Relaxed structures: I41/amd SrCu2O2(100) on R-3 ZnSnF6(01-12)

1 cell of SrCu2O2(100) on 2 of ZnSnF6(01-12), with [010] along [01-1-1]; the film is strained by +1.7% and +1.2% in the plane and −1.1% along its normal. The learned potential PET-MAD placed the film on the substrate, for up to three pairs of terminations. DFT then relaxed up to 6 Å on each side of the interface, with the rest of the substrate held and the rest of the film rigid, and the same atoms of each slab alone.

The interface (28 Cu, 60 F, 28 O, 10 Sn, 14 Sr and 10 Zn atoms), relaxed in r2SCAN+rVV10:
150
Lattice="0 5.4848 0 -10.0001 0 0 0 0 51.2" pbc="T T F"
F -6.791 4.758 6.867
F -1.791 4.758 6.867
F -8.511 2.898 8.118
F -3.511 2.898 8.118
F -9.153 0.159 8.175
F -4.153 0.159 8.175
Sn -7.523 4.571 8.61
Sn -2.523 4.571 8.61
Zn -9.989 1.805 8.811
Zn -4.989 1.805 8.811
F -6.631 0.788 9.204
F -1.631 0.788 9.204
F -5.963 3.456 9.192
F -0.963 3.456 9.192
F -8.174 4.374 10.484
F -3.174 4.374 10.484
F -9.212 1.616 10.626
F -4.212 1.616 10.626
F -6.593 2.421 11.865
F -1.593 2.421 11.865
F -5.874 5.192 11.86
F -0.874 5.192 11.86
Sn -5 1.39 12.416
Sn 0 1.39 12.416
Zn -7.5 4.132 12.416
Zn -2.5 4.132 12.416
F -8.391 0.372 12.957
F -3.391 0.372 12.957
F -9.13 3.082 12.963
F -4.13 3.082 12.963
F -5.739 1.165 14.238
F -0.739 1.165 14.238
F -6.761 3.894 14.275
F -1.761 3.894 14.275
F -8.37 1.977 15.55
F -3.37 1.977 15.55
F -9.109 4.687 15.556
F -4.109 4.687 15.556
Zn -5 0.927 16.097
Zn 0 0.927 16.097
Sn -7.5 3.669 16.097
Sn -2.5 3.669 16.097
F -5.891 2.651 16.639
F -0.891 2.651 16.639
F -6.63 5.361 16.644
F -1.63 5.361 16.644
F -8.239 3.444 17.92
F -3.239 3.444 17.92
F -9.261 0.689 17.957
F -4.261 0.689 17.957
F -6.609 1.481 19.238
F -1.609 1.481 19.238
F -5.87 4.256 19.232
F -0.87 4.256 19.232
Sn -9.997 0.461 19.761
Sn -4.997 0.462 19.76
Zn -7.49 3.201 19.801
Zn -2.494 3.201 19.793
F -9.097 2.119 20.37
F -4.11 2.126 20.363
F -8.422 4.894 20.358
F -3.423 4.899 20.356
F -5.8 0.235 21.57
F -0.769 0.226 21.579
F -1.714 2.935 21.677
F -6.735 2.973 21.728
F -3.289 0.94 22.981
F -4.015 3.734 22.982
F -8.31 0.982 23.082
F -8.959 3.795 23.13
Zn -4.959 5.414 23.306
Zn -0.001 5.44 23.359
Sn -2.403 2.662 23.519
Sn -7.369 2.677 23.583
F -5.788 1.549 24.094
F -0.804 1.594 24.103
F -1.461 4.331 24.122
F -6.349 4.3 24.26
F -3.274 2.451 25.266
F -8.105 2.483 25.376
Cu -4.394 2.044 26.88
O -6.11 1.968 27.643
Sr -6.117 4.737 27.629
Cu -2.423 0.656 27.674
Sr -8.738 1.975 27.665
Cu -2.396 3.381 27.702
O -3.608 4.754 27.808
O -8.468 4.87 27.834
O -1.2 2.006 27.86
Cu -9.766 4.764 29.07
Cu -5.077 1.979 29.186
Cu -7.381 0.614 30.308
Cu -7.369 3.349 30.325
O -6.135 4.725 30.328
O -1.125 4.704 30.33
O -8.62 1.992 30.385
O -3.671 1.994 30.404
Sr -1.153 1.997 30.369
Sr -3.63 4.726 30.36
Cu -4.892 1.971 31.749
Cu -9.904 4.74 31.692
Cu -2.416 0.612 33.04
O -6.181 1.923 33.04
Sr -8.67 1.979 33.039
O -1.182 1.99 33.041
Cu -2.426 3.355 33.04
Sr -6.175 4.731 33.04
O -3.66 4.727 33.039
O -8.66 4.793 33.041
Cu -4.92 1.984 34.38
Cu -9.922 4.727 34.378
Cu -7.427 0.612 35.721
O -8.66 1.984 35.72
Sr -1.175 1.989 35.721
O -3.66 2.051 35.722
Cu -7.416 3.354 35.721
O -6.182 4.733 35.721
Sr -3.67 4.722 35.72
O -1.181 4.665 35.72
Cu -4.923 1.984 37.059
Cu -9.92 4.726 37.061
Cu -2.416 0.612 38.401
O -6.181 1.923 38.401
Sr -8.67 1.979 38.4
O -1.182 1.99 38.402
Cu -2.426 3.355 38.401
Sr -6.175 4.731 38.401
O -3.66 4.727 38.401
O -8.66 4.793 38.402
Cu -4.868 1.972 39.669
Cu -9.885 4.74 39.773
O -3.69 2.002 41.05
Cu -7.377 0.617 41.106
O -8.623 1.993 41.077
Sr -1.153 1.996 41.108
Cu -7.376 3.363 41.104
O -6.12 4.731 41.09
Sr -3.596 4.73 41.087
O -1.08 4.712 41.166
Cu -5.238 1.992 42.156
Cu -9.735 4.735 42.453
O -1.121 1.998 43.642
O -3.528 4.74 43.643
Sr -8.662 1.974 43.746
Sr -6.056 4.737 43.735
O -8.427 4.777 43.701
Cu -2.325 0.627 43.817
Cu -2.326 3.366 43.817
O -6.111 2.001 43.851
Cu -4.264 1.997 44.314

The strained slab of I41/amd SrCu2O2(100) alone (28 Cu, 28 O and 14 Sr atoms), relaxed in r2SCAN+rVV10:
70
Lattice="0 5.4848 0 -10.0001 0 0 0 0 30.24" pbc="T T F"
Cu -4.242 1.997 6.578
Cu -2.303 0.639 7.017
O -6.085 1.998 6.981
Cu -2.301 3.35 7.016
Sr -8.627 1.973 7.126
Sr -6.019 4.736 7.114
O -8.386 4.774 7.147
O -1.095 1.994 7.182
O -3.482 4.736 7.179
Cu -9.708 4.737 8.384
Cu -5.234 1.995 8.706
Cu -7.337 0.622 9.725
Cu -7.34 3.361 9.727
O -6.09 4.731 9.733
O -1.055 4.716 9.668
O -8.589 1.992 9.754
O -3.657 2.001 9.782
Sr -1.127 1.996 9.76
Sr -3.566 4.73 9.769
Cu -9.847 4.745 11.056
Cu -4.833 1.977 11.172
Cu -2.387 0.616 12.437
O -6.151 1.926 12.436
Sr -8.641 1.983 12.436
O -1.153 1.994 12.437
Cu -2.397 3.358 12.437
Sr -6.146 4.735 12.436
O -3.631 4.73 12.436
O -8.631 4.797 12.438
Cu -4.89 1.988 13.777
Cu -9.893 4.731 13.775
Cu -7.397 0.616 15.117
O -8.631 1.988 15.116
Sr -1.146 1.993 15.117
O -3.631 2.055 15.118
Cu -7.387 3.358 15.117
O -6.153 4.737 15.118
Sr -3.641 4.725 15.116
O -1.151 4.669 15.117
Cu -4.893 1.988 16.455
Cu -9.891 4.73 16.457
Cu -2.387 0.616 17.798
O -6.151 1.926 17.797
Sr -8.641 1.983 17.797
O -1.153 1.994 17.798
Cu -2.397 3.358 17.798
Sr -6.146 4.735 17.798
O -3.631 4.73 17.797
O -8.631 4.797 17.799
Cu -4.839 1.976 19.066
Cu -9.856 4.744 19.17
O -3.661 2.006 20.446
Cu -7.347 0.621 20.503
O -8.594 1.996 20.474
Sr -1.123 2 20.504
Cu -7.347 3.367 20.501
O -6.091 4.735 20.486
Sr -3.567 4.734 20.483
O -1.051 4.716 20.563
Cu -5.209 1.996 21.552
Cu -9.706 4.739 21.85
O -1.092 2.001 23.039
O -3.498 4.744 23.04
Sr -8.633 1.978 23.143
Sr -6.027 4.741 23.132
O -8.398 4.781 23.097
Cu -2.296 0.631 23.213
O -6.082 2.005 23.247
Cu -2.297 3.37 23.213
Cu -4.234 2.001 23.711
